Relaxed point defects in Y4TiN4 (R-3m)

Each is one defect in a periodic cell, named by the atoms that it adds and removes. Nearby atoms may have rearranged, and its site needn't be the most stable one. Unless it was free, the lattice is the bulk crystal's, which may come from another functional.

One N vacancy (N35Ti9Y36), relaxed in r2SCAN:
80
Lattice="5.0777 8.7948 0 -10.1554 0 0 0 -1.9544 13.9106" pbc="T T T"
Ti -6.868 0.055 0.009
Ti -3.287 0.055 0.009
Ti -8.235 3.063 0.04
Ti -1.92 3.063 0.04
Ti 0 5.751 0.009
Ti -3.269 5.93 -0.001
Ti 3.269 5.93 -0.001
Ti -5.078 8.532 0.042
N -8.426 0.954 1.11
N -5.078 1.018 1.141
N -1.729 0.954 1.11
N -6.806 3.889 1.142
N -3.35 3.889 1.142
N 0 3.952 1.11
N -1.729 6.82 1.142
N 1.729 6.82 1.142
N -5.078 6.882 1.143
Y 0 1.954 2.411
Y -5.078 4.886 2.474
Y 0 7.817 2.452
Y -6.765 1.945 2.554
Y -3.39 1.945 2.554
Y -1.688 4.895 2.556
Y 1.688 4.895 2.556
Y -3.375 7.816 2.557
Y 3.375 7.816 2.557
N -1.694 2.931 4.048
N 1.694 2.931 4.048
N -6.778 0.003 4.062
N -3.377 0.003 4.062
N 0 -0.003 4.05
N -5.078 2.927 4.056
N -3.382 5.865 4.06
N 0 5.854 4.062
N 3.382 5.865 4.06
Y -8.473 0.981 5.299
Y -5.078 0.964 5.309
Y -1.683 0.981 5.299
Y -6.762 3.911 5.302
Y -3.394 3.911 5.302
Y 0 3.897 5.299
Y -5.078 6.83 5.308
Y -1.681 6.845 5.314
Y 1.681 6.845 5.314
Y -6.764 0.005 8.59
Y -3.391 0.005 8.59
Y 0 0.001 8.618
Y -5.078 2.933 8.591
Y -1.699 2.937 8.588
Y 1.699 2.937 8.588
Y -3.385 5.858 8.591
Y 0 5.865 8.609
Y 3.385 5.858 8.591
N -5.078 0.974 9.837
N -6.774 3.911 9.836
N -3.381 3.911 9.836
N -8.459 0.981 9.851
N -1.697 0.981 9.851
N 0 3.891 9.868
N -5.078 6.837 9.853
N -1.708 6.85 9.87
N 1.708 6.85 9.87
Y -8.425 -0.998 11.352
Y -5.078 -0.988 11.398
Y -1.73 -0.998 11.352
Y -6.764 1.959 11.381
Y -3.392 1.959 11.381
Y 0 1.999 11.351
Y -5.078 4.879 11.382
Y -1.683 4.892 11.397
Y 1.683 4.892 11.397
N -5.078 2.932 12.724
N 0 5.862 12.743
N -6.754 0.014 12.774
N -3.401 0.014 12.774
N -1.712 2.94 12.774
N 1.712 2.94 12.774
N -3.388 5.843 12.774
N 3.388 5.843 12.774
Ti -5.078 0.844 13.909
